Relaxed point defects in WSeTe (R3m)

Each is one defect in a periodic cell, named by the atoms that it adds and removes. Nearby atoms may have rearranged, and its site needn't be the most stable one. Unless it was free, the lattice is the bulk crystal's, which may come from another functional.

Te in place of one W atom (Se16Te17W15, charge -2), relaxed in r2SCAN+rVV10:
48
Lattice="6.8378 -3.9478 -6.8308 0 7.8956 -6.8308 6.8378 3.9478 6.8308" pbc="T T T"
Te 6.838 -0.033 -8.669
Te 5.124 2.964 -8.697
Te 8.552 2.964 -8.697
Te 6.838 5.908 -8.7
Te 3.382 5.932 -8.639
Te 10.295 5.933 -8.64
W 6.838 1.973 -6.842
W 5.125 4.934 -6.834
W 8.552 4.934 -6.834
Te 6.837 -3.526 -6.658
Se 6.839 5.947 -5.254
Se 6.839 -0.007 -5.241
Se 5.122 2.956 -5.238
Se 8.555 2.956 -5.239
Se 3.425 5.928 -5.242
Se 10.253 5.927 -5.242
Te 1.861 1.056 -1.951
Te 11.813 1.055 -1.95
Te 5.157 0.994 -1.921
Te 8.519 0.994 -1.92
Te 3.441 3.982 -1.895
Te 6.838 3.953 -1.878
Te 10.235 3.982 -1.893
Te 5.141 6.907 -1.9
Te 8.535 6.907 -1.9
Te 6.837 9.779 -1.832
W 3.568 0.04 0.006
W 10.106 0.039 0.007
W 6.838 0.051 -0.025
W 5.131 2.949 -0.035
W 8.545 2.949 -0.034
W 1.792 3.016 0.003
W 11.884 3.016 0.005
W 3.454 5.918 -0.007
W 6.838 5.931 -0.022
W 10.221 5.919 -0.006
W 5.104 8.777 0.029
W 8.572 8.778 0.029
Se 5.201 1.017 1.631
Se 8.474 1.016 1.633
Se 6.839 3.939 1.574
Se 3.482 3.977 1.607
Se 10.196 3.978 1.608
Se 5.142 6.845 1.641
Se 8.535 6.847 1.642
Se 2.001 1.098 1.738
Se 11.675 1.098 1.738
Se 6.839 9.73 1.652

Te in place of one W atom (Se16Te17W15, charge -4), loosely relaxed in r2SCAN+rVV10:
48
Lattice="6.8378 -3.9478 -6.8308 0 7.8956 -6.8308 6.8378 3.9478 6.8308" pbc="T T T"
Te 5.123 2.941 -8.684
Te 8.555 2.941 -8.682
Te 6.84 5.884 -8.696
Te 6.841 -0.077 -8.629
Te 3.375 5.924 -8.628
Te 10.305 5.926 -8.628
W 6.837 1.962 -6.833
W 5.113 4.925 -6.826
W 8.566 4.927 -6.826
Te 6.841 -3.29 -6.665
Se 6.843 -0.06 -5.288
Se 6.84 5.931 -5.251
Se 5.112 2.932 -5.239
Se 8.57 2.932 -5.242
Se 3.417 5.941 -5.249
Se 10.264 5.94 -5.249
Te 1.875 1.02 -1.997
Te 11.804 1.019 -1.992
Te 3.437 3.983 -1.985
Te 10.243 3.983 -1.978
Te 5.169 0.977 -1.947
Te 8.511 0.977 -1.95
Te 5.141 6.888 -1.905
Te 8.536 6.889 -1.902
Te 6.841 3.921 -1.825
Te 6.838 9.787 -1.798
W 6.842 0.038 -0.027
W 3.582 0.061 -0.007
W 10.092 0.062 -0.005
W 5.009 2.945 -0.042
W 8.667 2.939 -0.04
W 1.923 2.998 -0.009
W 11.761 2.999 -0.007
W 3.471 5.853 -0.01
W 6.837 5.948 -0.021
W 10.211 5.858 -0.009
W 5.107 8.745 0.04
W 8.571 8.748 0.04
Se 6.84 3.902 1.511
Se 5.211 1.016 1.629
Se 8.467 1.014 1.635
Se 6.839 9.728 1.633
Se 3.481 3.979 1.692
Se 10.199 3.98 1.691
Se 5.136 6.818 1.654
Se 8.542 6.819 1.651
Se 2.05 1.084 1.772
Se 11.632 1.083 1.771

Te in place of one W atom (Se16Te17W15, charge +3, atomic moments summing to 0.7 μB), relaxed in r2SCAN+rVV10:
48
Lattice="6.8378 -3.9478 -6.8308 0 7.8956 -6.8308 6.8378 3.9478 6.8308" pbc="T T T"
Te 6.838 -0.01 -8.688
Te 5.134 2.963 -8.729
Te 8.541 2.963 -8.73
Te 6.837 5.901 -8.704
Te 3.396 5.939 -8.63
Te 10.279 5.938 -8.633
W 5.084 -0.898 -6.795
W 8.594 -0.893 -6.796
W 6.838 1.984 -6.844
W 5.125 4.901 -6.84
W 8.551 4.902 -6.84
Te 6.842 -3.268 -6.574
Se 3.399 5.925 -5.259
Se 6.838 5.91 -5.251
Se 10.274 5.923 -5.257
Se 6.84 0.053 -5.193
Se 5.122 2.954 -5.235
Se 8.554 2.955 -5.235
Te 5.126 6.868 -1.977
Te 8.55 6.866 -1.979
Te 5.182 0.991 -1.935
Te 8.493 0.991 -1.932
Te 3.426 3.963 -1.889
Te 6.838 3.95 -1.898
Te 10.252 3.961 -1.887
Te 1.88 1.017 -1.849
Te 11.801 1.009 -1.847
Te 6.837 9.681 -1.807
W 6.838 5.954 -0.053
W 6.835 0.02 -0.023
W 3.614 0.077 0.036
W 10.064 0.074 0.035
W 5.141 2.945 -0.036
W 8.534 2.945 -0.035
W 3.441 5.955 -0.035
W 10.233 5.955 -0.034
W 5.094 8.667 0.016
W 8.578 8.664 0.014
Se 6.838 3.968 1.549
Se 6.838 9.707 1.489
Se 3.483 4.017 1.593
Se 10.195 4.015 1.593
Se 5.141 6.805 1.648
Se 8.535 6.805 1.65
Se 5.238 1.031 1.651
Se 8.437 1.028 1.65
Se 2.081 1.134 1.786
Se 11.596 1.127 1.784

Te in place of one W atom (Se16Te17W15, charge +1, atomic moments summing to 2.3 μB), relaxed in r2SCAN+rVV10:
48
Lattice="6.8378 -3.9478 -6.8308 0 7.8956 -6.8308 6.8378 3.9478 6.8308" pbc="T T T"
Te 6.838 -0.025 -8.678
Te 5.129 2.961 -8.712
Te 8.546 2.961 -8.712
Te 6.837 5.911 -8.708
Te 3.399 5.932 -8.639
Te 10.276 5.932 -8.642
W 6.838 1.974 -6.846
W 5.134 4.925 -6.839
W 8.541 4.925 -6.84
Te 6.839 -3.332 -6.563
Se 6.839 0.028 -5.219
Se 5.121 2.953 -5.246
Se 8.556 2.954 -5.246
Se 3.42 5.914 -5.245
Se 6.839 5.926 -5.245
Se 10.255 5.913 -5.244
Te 1.861 1.012 -1.899
Te 5.163 0.988 -1.926
Te 8.513 0.988 -1.925
Te 11.817 1.009 -1.898
Te 6.838 3.949 -1.896
Te 3.427 3.961 -1.895
Te 10.249 3.96 -1.894
Te 5.132 6.888 -1.94
Te 8.545 6.887 -1.941
Te 6.837 9.762 -1.815
W 3.586 0.048 0.028
W 6.838 0.023 -0.025
W 10.09 0.046 0.026
W 5.134 2.948 -0.041
W 8.541 2.948 -0.04
W 1.773 3.025 0.021
W 11.904 3.024 0.022
W 3.447 5.93 -0.031
W 6.838 5.939 -0.045
W 10.228 5.93 -0.031
W 5.099 8.743 0.018
W 8.575 8.742 0.017
Se 5.22 1.025 1.639
Se 8.457 1.024 1.64
Se 3.483 4 1.595
Se 6.839 3.956 1.552
Se 10.194 4 1.596
Se 5.143 6.831 1.63
Se 8.534 6.831 1.63
Se 6.839 9.711 1.576
Se 2.053 1.122 1.792
Se 11.623 1.12 1.791

Te in place of one W atom (Se16Te17W15, charge -1, atomic moments summing to 0.8 μB), loosely relaxed in r2SCAN+rVV10:
48
Lattice="6.8378 -3.9478 -6.8308 0 7.8956 -6.8308 6.8378 3.9478 6.8308" pbc="T T T"
Te 6.838 -0.03 -8.679
Te 5.123 2.96 -8.697
Te 8.553 2.959 -8.697
Te 6.838 5.915 -8.685
Te 3.381 5.928 -8.642
Te 10.297 5.929 -8.644
W 6.838 1.969 -6.844
W 5.117 4.931 -6.834
W 8.559 4.931 -6.834
Te 6.839 -3.456 -6.687
Se 6.839 5.942 -5.259
Se 6.839 -0.003 -5.238
Se 5.122 2.952 -5.242
Se 8.555 2.953 -5.243
Se 3.423 5.926 -5.236
Se 10.256 5.926 -5.238
Te 5.162 0.994 -1.92
Te 8.513 0.995 -1.921
Te 1.88 1.061 -1.95
Te 11.795 1.061 -1.947
Te 3.445 3.977 -1.902
Te 6.838 3.951 -1.878
Te 10.231 3.978 -1.901
Te 5.135 6.892 -1.9
Te 8.541 6.894 -1.9
Te 6.837 9.804 -1.775
W 3.572 0.035 0.009
W 10.1 0.036 0.009
W 6.838 0.051 -0.021
W 5.127 2.947 -0.033
W 8.548 2.947 -0.032
W 1.792 3.025 0.002
W 11.884 3.026 0.004
W 3.449 5.909 -0.014
W 6.838 5.924 -0.023
W 10.226 5.911 -0.013
W 5.114 8.769 0.032
W 8.563 8.771 0.032
Se 5.202 1.017 1.634
Se 8.473 1.018 1.637
Se 6.839 3.939 1.572
Se 3.48 3.978 1.609
Se 10.197 3.98 1.61
Se 5.137 6.832 1.637
Se 8.539 6.834 1.637
Se 6.838 9.724 1.633
Se 2.006 1.107 1.739
Se 11.669 1.106 1.738

Te in place of one W atom (Se16Te17W15, charge -3, atomic moments summing to 0.8 μB), loosely relaxed in r2SCAN+rVV10:
48
Lattice="6.8378 -3.9478 -6.8308 0 7.8956 -6.8308 6.8378 3.9478 6.8308" pbc="T T T"
Te 6.838 -0.054 -8.655
Te 5.123 2.955 -8.69
Te 8.552 2.955 -8.691
Te 6.838 5.904 -8.685
Te 3.379 5.933 -8.64
Te 10.297 5.934 -8.642
W 6.838 1.966 -6.839
W 5.108 4.932 -6.828
W 8.568 4.931 -6.829
Te 6.836 -3.428 -6.661
Se 6.84 -0.038 -5.269
Se 6.839 5.945 -5.26
Se 5.118 2.946 -5.238
Se 8.56 2.946 -5.239
Se 3.42 5.938 -5.239
Se 10.258 5.937 -5.24
Te 1.87 1.045 -1.968
Te 11.803 1.046 -1.969
Te 5.161 0.99 -1.934
Te 8.515 0.989 -1.934
Te 6.84 3.947 -1.853
Te 3.445 3.988 -1.932
Te 10.231 3.988 -1.929
Te 5.142 6.905 -1.903
Te 8.533 6.905 -1.902
Te 6.837 9.793 -1.812
W 3.58 0.048 0.001
W 10.093 0.048 0.001
W 6.838 0.063 -0.022
W 5.085 2.944 -0.035
W 8.591 2.942 -0.034
W 1.857 3.016 -0.004
W 11.82 3.015 -0.002
W 3.463 5.898 -0.008
W 6.838 5.948 -0.02
W 10.212 5.9 -0.006
W 5.098 8.77 0.032
W 8.578 8.77 0.033
Se 6.839 3.93 1.549
Se 5.202 1.019 1.638
Se 8.473 1.018 1.641
Se 3.487 3.984 1.643
Se 10.191 3.985 1.644
Se 5.139 6.843 1.649
Se 8.537 6.844 1.649
Se 6.838 9.74 1.639
Se 2.023 1.1 1.75
Se 11.653 1.099 1.751

W in place of one Se atom (Se15Te16W17, charge -3, atomic moments summing to 0.8 μB), relaxed in r2SCAN+rVV10:
48
Lattice="6.8378 -3.9478 -6.8308 0 7.8956 -6.8308 6.8378 3.9478 6.8308" pbc="T T T"
W 6.839 3.939 -13.647
Te 6.839 0.044 -8.712
Te 5.103 3.017 -8.651
Te 6.838 5.933 -8.672
Te 8.573 3.017 -8.648
Te 3.418 5.931 -8.646
Te 10.257 5.931 -8.645
W 5.129 -0.938 -6.863
W 8.548 -0.94 -6.863
W 3.472 1.889 -6.818
W 10.206 1.888 -6.816
W 6.836 2.015 -6.833
W 1.725 5.018 -6.758
W 5.149 4.979 -6.778
W 8.526 4.981 -6.776
W 11.95 5.019 -6.756
W 6.838 7.807 -6.76
Se 6.839 0.026 -5.252
Se 5.129 2.969 -5.211
Se 8.548 2.968 -5.212
Se 3.446 5.972 -5.162
Se 10.231 5.973 -5.159
Se 3.536 0.022 -5.133
Se 10.142 0.021 -5.131
Se 6.838 5.904 -5.111
Te 3.315 4.033 -2.039
Te 10.362 4.032 -2.039
Te 1.705 0.977 -1.859
Te 11.971 0.976 -1.856
Te 6.837 3.872 -1.862
Te 5.148 1.004 -1.79
Te 8.528 1.005 -1.791
Te 6.837 9.849 -1.817
Te 5.198 6.872 -1.715
Te 8.479 6.872 -1.717
W 4.855 3.096 -0.056
W 8.821 3.097 -0.055
W 3.413 0.022 0.03
W 10.26 0.022 0.031
W 6.838 5.534 0.241
W 6.839 3.342 1.368
Se 1.691 1.037 1.596
Se 11.987 1.037 1.595
Se 5.144 1.077 1.627
Se 8.532 1.079 1.627
Se 5.136 6.857 1.609
Se 8.543 6.856 1.606
Se 6.839 9.9 1.675

One W vacancy (Se32Te32W31, charge -4, atomic moments summing to 1.6 μB), relaxed in r2SCAN+rVV10:
95
Lattice="-13.6756 0 0 -6.8378 -11.8434 0 -6.8378 -3.9478 13.6617" pbc="T T T"
W -13.675 -11.809 0.025
W -15.386 -8.906 0.031
W -11.969 -8.908 0.024
W -17.061 -5.935 0.027
W -13.683 -5.919 0.009
W -10.281 -5.939 0.026
W -6.835 -5.922 0.043
W -15.339 -3.113 0.025
W -11.987 -3.091 0.029
W -8.547 -2.95 0.036
W -5.122 -2.95 0.036
W -17.026 -11.749 0.067
W -10.337 -11.721 0.055
W -18.795 -8.837 0.084
W -8.567 -8.826 0.076
Se -13.672 -1.981 1.511
Se -18.765 -10.833 1.646
Se -8.582 -10.828 1.612
Se -13.675 -7.897 1.619
Se -8.561 -4.93 1.629
Se -5.105 -4.929 1.629
Se -10.306 -1.957 1.597
Se -6.834 -1.956 1.632
Se -3.352 -1.944 1.578
Se -15.337 -10.836 1.68
Se -12.022 -10.828 1.683
Se -17.07 -7.88 1.653
Se -10.292 -7.879 1.651
Se -6.842 -7.877 1.674
Se -15.377 -4.998 1.672
Se -11.972 -4.995 1.658
Te -22.22 -12.828 4.935
Te -18.806 -12.827 4.935
Te -15.386 -12.83 4.95
Te -11.965 -12.831 4.948
Te -20.512 -9.871 4.934
Te -17.091 -9.869 4.929
Te -10.258 -9.869 4.932
Te -8.548 -6.909 4.949
Te -17.094 -3.946 4.949
Te -13.675 -3.945 4.936
Te -10.258 -3.946 4.949
Te -13.677 -9.866 4.965
Te -18.801 -6.909 4.951
Te -15.381 -6.911 4.963
Te -11.97 -6.91 4.961
Te -6.839 -3.95 4.956
W -15.394 -10.857 6.814
W -11.959 -10.858 6.813
W -8.558 -10.851 6.801
W -18.789 -10.848 6.8
W -17.097 -7.905 6.813
W -13.674 -7.895 6.827
W -10.254 -7.902 6.811
W -6.837 -7.892 6.81
W -15.383 -4.927 6.812
W -11.968 -4.927 6.812
W -8.552 -4.938 6.815
W -5.124 -4.936 6.815
W -13.676 -1.979 6.804
W -10.256 -1.974 6.81
W -6.836 -1.971 6.813
W -3.42 -1.974 6.81
Se -22.222 -12.826 8.41
Se -18.806 -12.825 8.409
Se -15.388 -12.836 8.424
Se -11.964 -12.837 8.426
Se -20.513 -9.873 8.406
Se -17.095 -9.872 8.428
Se -13.676 -9.879 8.425
Se -10.257 -9.872 8.424
Se -18.807 -6.912 8.424
Se -15.394 -6.904 8.425
Se -11.958 -6.903 8.426
Se -8.546 -6.912 8.424
Se -17.098 -3.941 8.427
Se -13.677 -3.944 8.422
Se -10.256 -3.942 8.426
Se -6.838 -3.948 8.424
Te -22.229 -14.8 11.806
Te -18.815 -14.795 11.792
Te -23.956 -11.876 11.844
Te -20.518 -11.858 11.842
Te -17.08 -11.871 11.831
Te -22.225 -8.927 11.772
Te -18.802 -8.918 11.784
Te -15.385 -8.877 11.847
Te -11.957 -8.876 11.85
Te -20.511 -6.021 11.762
Te -13.672 -5.917 11.842
Te -15.35 -14.828 11.906
Te -13.676 -11.863 11.871
Te -17.137 -5.886 11.893
Te -10.198 -5.88 11.905
Te -25.732 -14.863 11.963

One Te vacancy (Se32Te31W32, charge -2), relaxed in r2SCAN+rVV10:
95
Lattice="-13.6756 0 0 -6.8378 -11.8434 0 -6.8378 -3.9478 13.6617" pbc="T T T"
W -18.792 -8.87 0.003
W -8.561 -8.873 0.004
W -17.052 -5.892 0.046
W -10.293 -5.883 0.049
W -6.835 -5.933 0.018
W -15.376 -2.968 0.009
W -11.973 -2.966 0.012
W -8.545 -2.98 0.016
W -5.127 -2.978 0.014
W -6.837 -0.015 0.03
W -15.089 -8.924 0.051
W -12.269 -8.939 0.054
W -13.672 -5.971 0.162
Se -18.791 -10.851 1.582
Se -15.384 -10.853 1.633
Se -11.967 -10.859 1.638
Se -8.563 -10.851 1.585
Se -17.006 -7.941 1.575
Se -10.351 -7.941 1.572
Se -6.839 -7.909 1.617
Se -8.545 -4.946 1.633
Se -5.125 -4.946 1.629
Se -13.675 -1.95 1.603
Se -10.256 -1.961 1.602
Se -6.836 -1.993 1.626
Se -3.417 -1.962 1.6
Se -15.38 -4.896 1.67
Se -11.965 -4.895 1.673
Se -13.676 -7.85 1.822
Te -22.225 -12.836 4.978
Te -18.8 -12.836 4.979
Te -15.384 -12.835 4.989
Te -11.966 -12.835 4.99
Te -20.513 -9.872 4.976
Te -17.091 -9.871 4.978
Te -13.675 -9.875 4.983
Te -10.259 -9.871 4.977
Te -18.804 -6.914 4.98
Te -15.389 -6.909 4.981
Te -11.961 -6.909 4.98
Te -8.546 -6.913 4.98
Te -13.675 -3.953 4.979
Te -17.097 -3.947 4.988
Te -10.253 -3.948 4.988
Te -6.837 -3.95 4.99
W -22.222 -10.86 6.838
W -18.803 -10.86 6.839
W -15.385 -10.857 6.848
W -11.964 -10.857 6.847
W -20.513 -7.903 6.846
W -17.094 -7.9 6.846
W -13.674 -7.897 6.839
W -10.255 -7.9 6.845
W -18.804 -4.941 6.85
W -15.384 -4.937 6.845
W -11.965 -4.937 6.844
W -8.545 -4.941 6.849
W -13.674 -1.977 6.839
W -23.928 -13.818 6.852
W -17.096 -13.819 6.852
W -13.674 -13.819 6.856
Se -13.675 -3.95 8.449
Se -22.211 -12.827 8.453
Se -18.813 -12.827 8.453
Se -15.389 -12.828 8.46
Se -11.961 -12.828 8.46
Se -20.513 -9.884 8.452
Se -17.098 -9.874 8.455
Se -13.675 -9.868 8.453
Se -10.252 -9.874 8.454
Se -18.804 -6.918 8.456
Se -15.384 -6.913 8.452
Se -11.966 -6.912 8.452
Se -8.547 -6.918 8.456
Se -17.091 -3.951 8.456
Se -10.258 -3.952 8.456
Se -6.837 -3.952 8.459
Te -25.615 -14.778 11.806
Te -22.138 -14.759 11.794
Te -18.89 -14.76 11.79
Te -15.414 -14.778 11.805
Te -13.678 -11.834 11.803
Te -15.411 -8.909 11.834
Te -11.937 -8.909 11.833
Te -20.512 -5.928 11.808
Te -17.092 -5.937 11.815
Te -13.676 -5.931 11.831
Te -10.257 -5.936 11.813
Te -23.747 -11.857 11.896
Te -17.286 -11.856 11.904
Te -22.138 -8.98 11.862
Te -18.883 -8.976 11.867
W -13.679 -15.781 13.646
W -23.898 -15.783 13.651
W -17.129 -15.783 13.651
